Relaxed point defects in In2C3N6 (R-3c)

Each is one defect in a periodic cell, named by the atoms that it adds and removes. Nearby atoms may have rearranged, and its site needn't be the most stable one. Unless it was free, the lattice is the bulk crystal's, which may come from another functional.

One N vacancy (C18In12N35, charge +1), loosely relaxed in r2SCAN+rVV10:
65
Lattice="-3.0243 -1.7461 -9.6422 -9.073 -5.2383 0 -9.073 5.2383 0" pbc="T T T"
In -12.083 -3.481 -9.586
In -6.048 -3.448 -9.536
In -9.218 1.808 -9.532
N -7.84 0.421 -8.589
N -13.978 -3.746 -8.476
N -17.508 -1.699 -8.454
N -5.399 -1.659 -8.461
N -10.879 -4.919 -8.432
N -7.923 -3.76 -8.441
N -11.452 -1.712 -8.412
N -11.002 1.431 -8.404
N -13.92 0.337 -8.247
C -7.878 0.052 -7.404
C -14.219 -3.615 -7.284
C -17.265 -1.595 -7.26
C -5.123 -1.579 -7.271
C -10.921 -5.246 -7.25
C -8.154 -3.63 -7.246
C -11.19 -1.61 -7.22
C -11.214 1.579 -7.204
C -13.928 -0.03 -7.086
N -7.856 -0.309 -6.24
N -10.903 -5.573 -6.07
N -14.491 -3.524 -6.09
N -8.415 -3.538 -6.053
N -4.883 -1.46 -6.076
N -17.046 -1.449 -6.065
N -10.953 -1.467 -6.026
N -11.452 1.682 -6.013
N -13.876 -0.403 -5.903
In -15.232 -1.8 -4.952
In -9.052 -1.739 -4.962
In -12.113 3.462 -4.893
In -6.035 -0.018 -4.807
In -9.107 -5.248 -4.747
In -12.075 -0.036 -4.677
N -7.273 -1.415 -3.665
N -9.72 -3.468 -3.621
N -16.266 -0.344 -3.615
N -10.214 -0.327 -3.621
N -4.198 -0.34 -3.623
N -12.765 1.713 -3.567
N -6.656 1.772 -3.614
N -10.292 3.781 -3.563
N -13.129 -1.545 -3.083
C -7.238 -1.731 -2.479
C -9.988 -3.334 -2.437
C -16.003 -0.17 -2.435
C -9.981 -0.136 -2.432
C -3.96 -0.131 -2.44
C -13.005 1.866 -2.375
C -6.946 1.921 -2.429
C -10.271 3.487 -2.375
C -13.094 -1.938 -1.975
N -7.262 -2.045 -1.296
N -15.715 -0.026 -1.251
N -3.703 0.027 -1.253
N -7.212 2.107 -1.25
N -10.228 -3.144 -1.25
N -9.724 -0.002 -1.244
N -13.23 2.072 -1.19
N -10.304 3.192 -1.182
In -12.083 -3.448 -0.171
In -6.045 -3.449 -0.106
In -9.11 1.74 -0.058

One N vacancy (C18In12N35, charge -1), loosely relaxed in r2SCAN+rVV10:
65
Lattice="-3.0243 -1.7461 -9.6422 -9.073 -5.2383 0 -9.073 5.2383 0" pbc="T T T"
In -12.06 -3.43 -9.556
In -6.038 -3.402 -9.567
N -5.334 -1.586 -8.572
N -7.903 -3.69 -8.479
N -13.935 -3.633 -8.462
N -17.545 -1.629 -8.472
N -7.826 0.418 -8.497
N -10.858 -4.845 -8.396
N -11.421 -1.675 -8.37
N -10.871 1.434 -8.402
N -13.898 0.407 -8.223
C -5.071 -1.56 -7.377
C -14.161 -3.562 -7.267
C -8.145 -3.601 -7.28
C -17.266 -1.579 -7.284
C -7.887 0.034 -7.344
C -10.912 -5.238 -7.24
C -11.192 -1.632 -7.167
C -11.121 1.526 -7.203
C -13.935 0.005 -7.068
N -4.847 -1.504 -6.171
N -7.864 -0.348 -6.162
N -10.897 -5.631 -6.079
N -14.434 -3.524 -6.064
N -8.431 -3.549 -6.094
N -17.031 -1.495 -6.083
N -10.986 -1.57 -5.961
N -11.415 1.565 -6.012
N -13.921 -0.392 -5.895
In -12.107 3.357 -4.952
In -15.232 -1.83 -4.887
In -9.04 -1.753 -4.947
In -6.036 -0.053 -4.877
In -18.177 -0.039 -4.778
In -12.149 -0.186 -4.56
N -16.318 -0.371 -3.659
N -4.206 -0.447 -3.71
N -9.682 -3.495 -3.639
N -7.243 -1.463 -3.644
N -12.757 1.672 -3.562
N -6.7 1.688 -3.648
N -10.3 3.728 -3.583
N -10.212 -0.379 -3.542
N -13.434 -1.363 -2.874
C -3.945 -0.226 -2.529
C -16.124 -0.065 -2.48
C -7.038 1.812 -2.469
C -9.854 -3.347 -2.433
C -7.195 -1.68 -2.44
C -9.989 -0.15 -2.361
C -13 1.835 -2.373
C -10.272 3.451 -2.393
C -13.402 -1.815 -1.736
N -3.655 -0.033 -1.36
N -15.958 0.165 -1.298
N -7.296 1.999 -1.294
N -10.043 -3.162 -1.241
N -7.188 -1.89 -1.233
N -9.749 0.03 -1.174
N -13.215 2.042 -1.186
N -10.298 3.173 -1.195
In -12.108 -3.314 -0.327
In -6.048 -3.416 -0.113
In -15.117 -1.668 -0.08
In -9.074 1.786 -0.001

One C vacancy (C17In12N36, charge -4), loosely relaxed in r2SCAN+rVV10:
65
Lattice="-3.0243 -1.7461 -9.6422 -9.073 -5.2383 0 -9.073 5.2383 0" pbc="T T T"
In -15.141 -5.156 -9.615
In -18.145 -3.38 -9.554
N -10.9 -4.922 -8.589
N -11.335 -1.717 -8.521
N -17.442 -1.631 -8.459
N -13.918 -3.682 -8.417
N -7.893 -3.731 -8.377
N -10.916 1.745 -8.428
N -14.403 -0.307 -8.271
N -7.888 0.47 -8.321
N -5.505 -1.511 -8.221
C -11.282 -4.997 -7.402
C -17.163 -1.611 -7.263
C -11.149 -1.619 -7.319
C -8.227 -3.704 -7.208
C -14.195 -3.565 -7.231
C -7.932 0.051 -7.175
C -11.088 1.824 -7.222
C -5.173 -1.518 -7.053
C -14.206 -0.235 -7.089
N -11.694 -4.989 -6.273
N -14.528 -3.5 -6.056
N -16.956 -1.564 -6.065
N -10.981 -1.428 -6.117
N -8.589 -3.696 -6.021
N -7.902 -0.367 -6.025
N -11.345 1.857 -6.02
N -4.891 -1.555 -5.851
N -14.017 -0.184 -5.845
In -9.142 -1.876 -4.943
In -15.125 -1.74 -4.81
In -2.833 -1.509 -4.831
In -12.107 0.113 -4.83
In -18.418 -0.228 -4.718
In -6.028 -0.036 -4.735
N -7.274 -1.526 -3.682
N -10.328 -0.506 -3.686
N -16.444 -0.405 -3.575
N -6.593 1.728 -3.56
N -12.58 1.887 -3.606
N -9.718 -3.539 -3.51
N -13.291 -1.356 -3.495
N -4.184 -0.23 -3.526
N -9.421 2.281 -3.241
C -7.194 -1.765 -2.483
C -9.984 -0.281 -2.525
C -13.005 1.88 -2.451
C -16.14 -0.158 -2.414
C -10.017 -3.382 -2.341
C -13.221 -1.601 -2.301
C -4.078 0.071 -2.335
C -6.738 1.861 -2.337
N -9.376 2.959 -2.335
N -9.6 -0.11 -1.387
N -7.16 -1.982 -1.285
N -15.811 0.04 -1.253
N -13.308 1.956 -1.276
N -10.273 -3.195 -1.154
N -6.94 2.041 -1.159
N -13.201 -1.836 -1.097
N -3.944 0.25 -1.141
In -6.001 -3.41 -0.055
In -9.042 -1.697 -0.004
In -9.254 1.865 -0.045
In -11.814 3.485 -0.015

One C vacancy (C17In12N36, charge -3, atomic moments summing to 0.7 μB), loosely relaxed in r2SCAN+rVV10:
65
Lattice="-3.0243 -1.7461 -9.6422 -9.073 -5.2383 0 -9.073 5.2383 0" pbc="T T T"
In -15.099 -5.233 -9.611
In -12.095 -3.337 -9.581
In -18.14 -3.398 -9.512
In -14.914 1.676 -9.548
N -10.889 -4.788 -8.502
N -11.511 -1.5 -8.521
N -13.954 -3.723 -8.369
N -7.901 -3.652 -8.373
N -17.463 -1.623 -8.416
N -7.876 0.375 -8.354
N -10.927 1.671 -8.405
N -5.396 -1.684 -8.27
N -14.498 -0.137 -8.227
C -11.255 -4.904 -7.314
C -11.204 -1.434 -7.339
C -14.235 -3.578 -7.187
C -8.216 -3.646 -7.193
C -17.183 -1.589 -7.218
C -7.898 -0.012 -7.193
C -11.134 1.783 -7.207
C -5.115 -1.606 -7.081
C -14.249 -0.128 -7.051
N -11.645 -4.934 -6.175
N -10.935 -1.306 -6.147
N -8.569 -3.656 -6.009
N -14.559 -3.487 -6.01
N -16.974 -1.52 -6.021
N -7.844 -0.402 -6.037
N -11.402 1.859 -6.011
N -4.864 -1.519 -5.883
N -14.016 -0.18 -5.822
In -9.137 -1.836 -4.928
In -15.143 -1.72 -4.776
In -2.819 -1.507 -4.824
In -12.121 0.114 -4.786
In -6 -0.036 -4.71
In -18.406 -0.154 -4.645
N -9.052 1.732 -4.155
N -7.289 -1.451 -3.637
N -10.384 -0.553 -3.612
N -9.678 -3.481 -3.472
N -13.302 -1.347 -3.49
N -16.451 -0.452 -3.487
N -4.176 -0.282 -3.485
N -6.436 1.732 -3.454
N -12.585 1.871 -3.531
N -9.481 2.376 -3.347
C -10.081 -0.289 -2.452
C -7.215 -1.692 -2.437
C -12.974 1.922 -2.371
C -9.975 -3.325 -2.302
C -13.253 -1.669 -2.315
C -16.123 -0.16 -2.344
C -3.963 -0.071 -2.297
C -6.794 1.9 -2.294
N -9.731 -0.008 -1.321
N -7.192 -1.916 -1.239
N -15.776 0.069 -1.193
N -13.268 2.076 -1.19
N -7.17 2.137 -1.159
N -10.232 -3.142 -1.115
N -13.271 -1.993 -1.13
N -3.676 0.024 -1.11
In -9.297 2.052 -0.216
In -6.031 -3.37 -0.019

One In vacancy (C18In11N36, charge -3), loosely relaxed in r2SCAN+rVV10:
65
Lattice="-3.0243 -1.7461 -9.6422 -9.073 -5.2383 0 -9.073 5.2383 0" pbc="T T T"
In -12.098 -3.492 -9.579
In -9.078 1.744 -9.57
N -10.94 -5.008 -8.508
N -13.978 -3.726 -8.458
N -11.379 -1.742 -8.46
N -8.044 -3.829 -8.357
N -17.519 -1.746 -8.392
N -5.302 -1.609 -8.385
N -13.833 0.17 -8.373
N -7.871 0.335 -8.372
N -10.916 1.407 -8.438
C -10.962 -5.27 -7.31
C -14.218 -3.581 -7.269
C -11.137 -1.604 -7.271
C -11.162 1.6 -7.252
C -8.227 -3.668 -7.186
C -17.224 -1.62 -7.214
C -5.094 -1.536 -7.206
C -13.886 -0.083 -7.204
C -7.905 0.042 -7.188
N -10.927 -5.54 -6.12
N -14.503 -3.487 -6.081
N -10.914 -1.406 -6.08
N -11.423 1.742 -6.071
N -16.967 -1.45 -6.031
N -4.902 -1.484 -5.972
N -13.927 -0.305 -5.972
N -7.884 -0.24 -5.997
N -8.392 -3.526 -5.95
In -9.058 -1.764 -4.916
In -15.108 -1.724 -4.873
In -9.095 -5.235 -4.779
In -3.051 -1.738 -4.833
In -12.131 0.022 -4.768
In -5.987 -0.008 -4.764
N -4.154 -0.231 -3.662
N -10.253 3.774 -3.729
N -9.751 -3.462 -3.579
N -7.265 -1.409 -3.585
N -16.317 -0.33 -3.564
N -10.249 -0.345 -3.615
N -12.717 1.761 -3.645
N -6.681 1.768 -3.594
N -13.276 -1.463 -3.545
C -10.089 3.519 -2.517
C -10.027 -3.335 -2.396
C -7.221 -1.737 -2.408
C -16.091 -0.165 -2.37
C -9.985 -0.149 -2.436
C -4.064 0 -2.44
C -13.035 1.724 -2.44
C -6.935 1.867 -2.397
C -13.255 -1.721 -2.347
N -9.691 -0.006 -1.257
N -4.027 0.185 -1.255
N -13.278 1.667 -1.267
N -9.954 3.331 -1.342
N -10.275 -3.157 -1.211
N -7.239 -2.062 -1.229
N -13.27 -1.985 -1.153
N -15.843 -0.031 -1.181
N -7.174 2.002 -1.206
In -15.013 1.78 -0.07
In -9.167 1.826 -0.096
In -3.045 1.623 -0.048

One In vacancy (C18In11N36, charge -2, atomic moments summing to 0.7 μB), loosely relaxed in r2SCAN+rVV10:
65
Lattice="-3.0243 -1.7461 -9.6422 -9.073 -5.2383 0 -9.073 5.2383 0" pbc="T T T"
In -12.096 -3.496 -9.586
In -9.072 1.753 -9.562
N -10.93 -4.99 -8.493
N -11.428 -1.731 -8.453
N -13.977 -3.764 -8.448
N -8.035 -3.82 -8.364
N -17.51 -1.743 -8.39
N -5.296 -1.616 -8.402
N -13.848 0.183 -8.389
N -7.865 0.333 -8.387
N -10.913 1.399 -8.438
C -10.957 -5.264 -7.298
C -14.209 -3.6 -7.259
C -11.169 -1.599 -7.265
C -11.163 1.594 -7.256
C -8.228 -3.66 -7.194
C -17.22 -1.621 -7.21
C -5.091 -1.547 -7.219
C -13.904 -0.06 -7.215
C -7.899 0.038 -7.204
N -10.923 -5.545 -6.11
N -14.475 -3.488 -6.068
N -10.934 -1.412 -6.076
N -11.435 1.736 -6.075
N -8.4 -3.519 -5.959
N -16.969 -1.453 -6.024
N -4.897 -1.467 -5.991
N -13.939 -0.287 -5.987
N -7.879 -0.249 -6.013
In -9.067 -1.759 -4.911
In -15.124 -1.728 -4.863
In -9.088 -5.226 -4.775
In -3.029 -1.747 -4.847
In -12.114 0.027 -4.752
In -6.014 -0.011 -4.76
N -4.148 -0.241 -3.658
N -12.747 1.775 -3.658
N -10.257 3.786 -3.709
N -9.75 -3.461 -3.575
N -13.279 -1.46 -3.562
N -7.26 -1.42 -3.587
N -16.313 -0.331 -3.555
N -10.24 -0.331 -3.617
N -6.669 1.761 -3.585
C -10.091 3.525 -2.499
C -10.027 -3.339 -2.394
C -13.259 -1.727 -2.367
C -7.217 -1.742 -2.407
C -16.085 -0.165 -2.361
C -9.983 -0.145 -2.434
C -4.048 -0.017 -2.437
C -13.049 1.741 -2.446
C -6.929 1.86 -2.388
N -9.696 -0.011 -1.252
N -13.28 1.687 -1.271
N -9.949 3.333 -1.325
N -10.276 -3.165 -1.207
N -7.238 -2.063 -1.228
N -13.283 -2.006 -1.176
N -15.837 -0.029 -1.172
N -3.998 0.168 -1.249
N -7.169 1.998 -1.2
In -3.046 1.649 -0.058
In -15.011 1.788 -0.063
In -9.152 1.804 -0.101

One interstitial N atom (C18In12N37, charge +1), loosely relaxed in r2SCAN+rVV10:
67
Lattice="-3.0243 -1.7461 -9.6422 -9.073 -5.2383 0 -9.073 5.2383 0" pbc="T T T"
In -6.112 -0.074 -9.592
In -12.177 -3.511 -9.536
In -15.192 1.699 -9.497
In -9.24 1.784 -9.461
N -11.493 -1.712 -8.471
N -11.128 1.51 -8.472
N -10.976 -4.933 -8.353
N -14.04 -3.8 -8.413
N -7.983 -3.827 -8.409
N -17.617 -1.688 -8.387
N -5.46 -1.774 -8.334
N -13.984 0.252 -8.257
N -7.972 0.336 -8.317
C -11.044 -1.479 -7.354
C -11.265 1.717 -7.275
C -10.963 -5.185 -7.155
C -14.246 -3.619 -7.221
C -8.175 -3.638 -7.213
C -17.332 -1.572 -7.208
C -5.138 -1.623 -7.159
C -13.928 -0.045 -7.078
C -7.899 0.063 -7.127
N -10.634 -1.156 -6.253
N -11.397 1.869 -6.07
N -10.902 -5.449 -5.958
N -14.481 -3.485 -6.029
N -8.379 -3.5 -6.015
N -17.074 -1.413 -6.022
N -4.847 -1.423 -5.99
N -13.82 -0.358 -5.88
N -7.775 -0.227 -5.943
In -15.245 -1.738 -4.967
In -8.969 -1.723 -4.875
In -11.898 0.098 -4.891
In -2.996 -1.701 -4.822
In -9.075 -5.195 -4.683
In -5.979 0.024 -4.688
N -12.296 -2.376 -4.303
N -16.219 -0.314 -3.613
N -10.193 -0.311 -3.627
N -12.671 1.68 -3.563
N -9.572 -3.431 -3.515
N -7.196 -1.39 -3.528
N -4.155 -0.35 -3.53
N -6.489 1.859 -3.53
N -10.251 3.808 -3.51
C -12.713 -2.291 -3.206
C -9.995 -3.325 -2.372
C -16.039 -0.152 -2.408
C -10.038 -0.146 -2.42
C -13.011 1.819 -2.39
C -6.922 1.938 -2.38
C -7.245 -1.707 -2.35
C -3.975 -0.175 -2.331
C -10.291 3.495 -2.329
N -13.536 -1.781 -2.241
N -10.388 -3.14 -1.227
N -7.354 -2.04 -1.176
N -15.877 -0.014 -1.206
N -9.859 -0.031 -1.218
N -13.322 2.034 -1.224
N -7.272 2.049 -1.22
N -10.385 3.164 -1.15
N -3.784 -0.037 -1.132
N -13.468 -2.067 -1.046
In -6.138 -3.475 -0.072
In -9.167 1.72 -0.08

One interstitial N atom (C18In12N37, charge +3), loosely relaxed in r2SCAN+rVV10:
67
Lattice="-3.0243 -1.7461 -9.6422 -9.073 -5.2383 0 -9.073 5.2383 0" pbc="T T T"
In -8.859 -5.055 -9.598
In -12.013 -3.625 -9.596
In -14.918 1.734 -9.578
N -11.387 2.998 -9.6
In -17.823 -3.573 -9.518
N -10.869 2.285 -8.625
N -11.319 -1.766 -8.512
N -17.342 -1.686 -8.458
N -13.633 0.318 -8.477
N -10.72 -4.924 -8.401
N -13.839 -3.891 -8.382
N -5.191 -1.779 -8.364
N -7.734 0.224 -8.387
N -7.647 -3.789 -8.337
C -11.441 2.105 -7.464
C -11.157 -1.543 -7.317
C -13.827 -0.016 -7.31
C -10.922 -5.214 -7.229
C -14.16 -3.701 -7.216
C -8.031 -3.59 -7.191
C -5.102 -1.63 -7.152
C -17.159 -1.523 -7.249
C -7.862 0.006 -7.182
N -11.644 1.831 -6.338
N -14.532 -3.565 -6.054
N -8.466 -3.458 -6.056
N -10.989 -1.29 -6.128
N -13.966 -0.287 -6.128
N -11.064 -5.49 -6.048
N -16.998 -1.308 -6.048
N -7.948 -0.204 -5.986
N -4.999 -1.448 -5.943
In -15.137 -1.801 -5.001
In -9.159 -1.7 -4.923
In -9.244 -5.142 -4.837
In -3.176 -1.613 -4.79
In -12.206 -0.017 -4.764
In -6.147 0.027 -4.666
N -9.892 -3.419 -3.671
N -10.36 -0.287 -3.65
N -10.319 3.789 -3.701
N -13.505 -1.354 -3.604
N -7.347 -1.446 -3.575
N -12.744 1.789 -3.647
N -4.314 -0.242 -3.49
N -6.77 1.879 -3.515
N -16.592 -0.133 -3.28
C -10.037 -3.385 -2.455
C -13.334 -1.736 -2.45
C -10.062 -0.255 -2.47
C -10.219 3.413 -2.54
C -7.214 -1.877 -2.442
C -12.976 1.86 -2.44
C -3.989 -0.146 -2.314
C -6.951 1.984 -2.313
C -16.687 -0.145 -2.107
N -10.174 3.055 -1.369
N -7.187 -2.293 -1.285
N -13.193 -2.087 -1.286
N -9.701 -0.251 -1.298
N -10.139 -3.336 -1.234
N -13.152 1.979 -1.233
N -3.622 -0.087 -1.147
N -7.129 2.108 -1.091
N -16.459 -0.349 -0.834
In -9.073 1.487 -0.292
In -11.953 -3.581 -0.047

One interstitial N atom (C18In12N37, charge -1), loosely relaxed in r2SCAN+rVV10:
67
Lattice="-3.0243 -1.7461 -9.6422 -9.073 -5.2383 0 -9.073 5.2383 0" pbc="T T T"
In -12.096 -3.477 -9.568
In -6.072 -3.49 -9.574
In -9.115 1.734 -9.559
N -13.972 -3.79 -8.454
N -10.965 1.353 -8.489
N -10.831 -4.787 -8.358
N -7.919 -3.796 -8.402
N -17.504 -1.734 -8.398
N -11.412 -1.737 -8.415
N -5.546 -1.702 -8.417
N -13.994 0.252 -8.438
N -7.862 0.302 -8.423
N -11.645 2.806 -8.221
C -14.204 -3.615 -7.264
C -5.195 -1.575 -7.252
C -11.381 1.977 -7.273
C -10.891 -5.124 -7.184
C -8.138 -3.624 -7.212
C -17.231 -1.598 -7.214
C -11.161 -1.64 -7.222
C -13.997 0.004 -7.242
C -7.896 0.007 -7.237
N -14.465 -3.488 -6.077
N -4.89 -1.394 -6.082
N -10.891 -5.446 -6.005
N -8.385 -3.5 -6.018
N -10.942 -1.498 -6.024
N -16.974 -1.419 -6.029
N -13.946 -0.25 -6.043
N -7.876 -0.28 -6.047
N -11.4 1.757 -5.998
In -15.095 -1.718 -4.894
In -9.076 -1.731 -4.895
In -12.077 3.47 -4.921
In -6.037 0.012 -4.767
In -12.056 0.07 -4.826
In -9.061 -5.232 -4.73
N -9.691 -3.458 -3.577
N -13.257 -1.409 -3.61
N -7.241 -1.437 -3.607
N -16.274 -0.302 -3.598
N -10.233 -0.315 -3.593
N -4.173 -0.325 -3.637
N -6.67 1.784 -3.649
N -10.261 3.815 -3.578
N -12.759 1.751 -3.549
C -6.964 1.881 -2.458
C -9.981 -3.344 -2.395
C -7.227 -1.751 -2.424
C -13.268 -1.716 -2.425
C -16.045 -0.137 -2.406
C -10.001 -0.144 -2.406
C -3.939 -0.144 -2.449
C -13.04 1.878 -2.371
C -10.261 3.506 -2.395
N -3.683 -0.008 -1.261
N -7.225 2.017 -1.278
N -10.239 -3.182 -1.209
N -7.273 -2.069 -1.243
N -13.332 -2.03 -1.239
N -15.794 -0.017 -1.217
N -9.748 -0.019 -1.213
N -13.296 2.062 -1.183
N -10.319 3.185 -1.216
In -12.119 -3.48 -0.104
In -9.096 1.738 -0.067
In -6.069 -3.504 -0.046

One interstitial N atom (C18In12N37, charge -3), loosely relaxed in r2SCAN+rVV10:
67
Lattice="-3.0243 -1.7461 -9.6422 -9.073 -5.2383 0 -9.073 5.2383 0" pbc="T T T"
In -9.01 -5.043 -9.556
In -18.181 -3.375 -9.602
In -12.104 -3.407 -9.625
In -12.224 0.074 -9.61
In -6.058 -3.417 -9.512
N -11.32 -1.673 -8.553
N -10.975 -4.903 -8.44
N -7.798 -3.734 -8.374
N -13.966 -3.637 -8.443
N -17.482 -1.673 -8.363
N -5.356 -1.523 -8.422
N -7.89 0.403 -8.412
N -10.921 1.568 -8.437
N -13.888 0.56 -8.321
C -11.048 -1.614 -7.358
C -11.033 -5.247 -7.261
C -14.198 -3.59 -7.237
C -17.272 -1.725 -7.154
C -5.12 -1.494 -7.225
C -7.895 0.022 -7.248
C -11.123 1.664 -7.236
C -7.558 -3.975 -7.064
C -14.338 0.26 -7.103
N -15.49 0.776 -6.516
N -13.673 -0.604 -6.27
N -8.589 -3.766 -6.168
N -10.799 -1.499 -6.172
N -11.024 -5.596 -6.092
N -14.487 -3.567 -6.051
N -7.84 -0.358 -6.087
N -4.916 -1.449 -6.017
N -11.36 1.71 -6.038
N -17.095 -1.766 -5.944
In -8.972 -1.99 -5.074
In -15.067 -1.597 -5
In -12.084 -0.111 -4.906
In -12.138 3.425 -4.891
In -18.122 -0.057 -4.802
In -6.073 0.02 -4.725
N -10.206 -0.402 -3.69
N -9.79 -3.522 -3.587
N -13.184 -1.575 -3.617
N -7.243 -1.509 -3.648
N -4.218 -0.368 -3.563
N -12.739 1.673 -3.647
N -6.657 1.796 -3.563
N -10.295 3.78 -3.642
N -16.295 -0.392 -3.514
C -9.986 -0.137 -2.514
C -13.042 1.873 -2.469
C -10.038 -3.311 -2.417
C -13.241 -1.75 -2.416
C -7.228 -1.748 -2.445
C -16.026 -0.091 -2.36
C -3.948 -0.11 -2.395
C -6.997 1.958 -2.396
C -10.262 3.539 -2.437
N -9.736 0.068 -1.324
N -13.301 2.135 -1.308
N -10.271 -3.067 -1.233
N -13.333 -1.952 -1.204
N -7.253 -1.983 -1.246
N -15.748 0.145 -1.186
N -3.66 0.087 -1.224
N -7.303 2.187 -1.229
N -10.28 3.308 -1.241
In -12.107 -3.365 -0.064

One interstitial N atom (C18In12N37, charge +2, atomic moments summing to 0.7 μB), loosely relaxed in r2SCAN+rVV10:
67
Lattice="-3.0243 -1.7461 -9.6422 -9.073 -5.2383 0 -9.073 5.2383 0" pbc="T T T"
In -12.043 -3.574 -9.582
In -15.016 1.706 -9.591
N -11.387 3.044 -9.622
In -17.866 -3.559 -9.505
N -10.836 2.239 -8.635
N -11.357 -1.723 -8.501
N -13.709 0.315 -8.464
N -10.761 -4.885 -8.385
N -13.868 -3.884 -8.377
N -7.753 -3.841 -8.383
N -5.277 -1.797 -8.382
N -17.283 -1.706 -8.42
N -7.765 0.214 -8.396
C -11.337 2.074 -7.466
C -11.167 -1.535 -7.306
C -13.867 -0.013 -7.291
C -10.915 -5.181 -7.209
C -14.181 -3.684 -7.21
C -8.086 -3.619 -7.225
C -5.124 -1.638 -7.179
C -17.128 -1.536 -7.214
C -7.869 -0.005 -7.19
N -11.606 1.827 -6.333
N -8.466 -3.467 -6.072
N -10.98 -1.319 -6.114
N -13.976 -0.291 -6.106
N -11.009 -5.461 -6.023
N -14.54 -3.54 -6.045
N -4.967 -1.44 -5.979
N -16.985 -1.321 -6.009
N -7.934 -0.216 -5.993
In -15.14 -1.785 -4.931
In -9.142 -1.707 -4.921
In -3.118 -1.65 -4.851
In -9.178 -5.163 -4.787
In -12.187 0.011 -4.794
In -6.111 0.013 -4.688
N -10.344 -0.283 -3.65
N -12.755 1.793 -3.666
N -10.292 3.776 -3.688
N -9.817 -3.428 -3.645
N -13.442 -1.367 -3.602
N -7.333 -1.435 -3.586
N -4.268 -0.267 -3.538
N -6.732 1.834 -3.509
N -16.489 -0.258 -3.289
C -10.057 -0.224 -2.466
C -13.027 1.848 -2.466
C -10.257 3.396 -2.525
C -10.01 -3.369 -2.435
C -7.23 -1.819 -2.43
C -13.311 -1.734 -2.44
C -3.973 -0.157 -2.357
C -6.954 1.953 -2.314
C -16.502 -0.207 -2.105
N -10.284 3.018 -1.363
N -7.21 -2.186 -1.261
N -13.216 -2.083 -1.269
N -9.712 -0.195 -1.29
N -13.242 1.945 -1.264
N -10.167 -3.279 -1.225
N -3.64 -0.085 -1.18
N -7.161 2.113 -1.105
N -16.315 -0.167 -0.822
In -9.1 1.559 -0.258
In -2.91 1.654 -0.054
In -15.016 1.806 -0.008

One interstitial N atom (C18In12N37, charge -2, atomic moments summing to 0.7 μB), loosely relaxed in r2SCAN+rVV10:
67
Lattice="-3.0243 -1.7461 -9.6422 -9.073 -5.2383 0 -9.073 5.2383 0" pbc="T T T"
In -9.013 -5.087 -9.599
In -18.161 -3.38 -9.589
In -12.088 -3.398 -9.622
In -12.188 0.095 -9.637
In -6.038 -3.41 -9.547
N -11.355 -1.658 -8.522
N -10.932 -4.875 -8.436
N -13.952 -3.658 -8.447
N -7.853 -3.657 -8.387
N -5.357 -1.55 -8.422
N -7.871 0.403 -8.413
N -13.893 0.52 -8.362
N -10.912 1.567 -8.423
N -17.498 -1.664 -8.343
C -10.986 -5.223 -7.259
C -11.087 -1.606 -7.327
C -14.189 -3.6 -7.245
C -5.112 -1.522 -7.227
C -7.886 0.028 -7.247
C -14.38 0.19 -7.183
C -11.124 1.663 -7.224
C -7.639 -3.964 -7.102
C -17.308 -1.741 -7.13
N -15.663 0.478 -6.774
N -13.773 -0.491 -6.171
N -10.975 -5.571 -6.088
N -8.495 -3.703 -6.097
N -14.475 -3.566 -6.057
N -10.852 -1.504 -6.136
N -7.839 -0.347 -6.084
N -4.906 -1.481 -6.018
N -11.373 1.714 -6.027
N -17.148 -1.809 -5.917
In -9.011 -1.914 -5.028
In -15.106 -1.683 -4.968
In -12.085 -0.079 -4.87
In -12.108 3.447 -4.89
In -18.123 -0.05 -4.786
In -6.065 0.008 -4.731
N -10.208 -0.394 -3.679
N -9.744 -3.511 -3.581
N -13.23 -1.519 -3.617
N -7.239 -1.504 -3.641
N -4.207 -0.357 -3.589
N -12.733 1.694 -3.617
N -6.644 1.781 -3.559
N -10.293 3.795 -3.636
N -16.285 -0.365 -3.539
C -9.976 -0.128 -2.504
C -10.01 -3.309 -2.411
C -13.252 -1.724 -2.418
C -7.214 -1.745 -2.44
C -16.013 -0.09 -2.379
C -3.941 -0.11 -2.419
C -13.022 1.885 -2.438
C -6.977 1.948 -2.39
C -10.248 3.551 -2.434
N -9.719 0.077 -1.319
N -13.276 2.135 -1.269
N -10.255 -3.068 -1.23
N -7.234 -1.984 -1.241
N -13.316 -1.947 -1.209
N -15.727 0.127 -1.203
N -3.654 0.08 -1.246
N -7.275 2.179 -1.223
N -10.253 3.32 -1.238
In -12.1 -3.382 -0.081
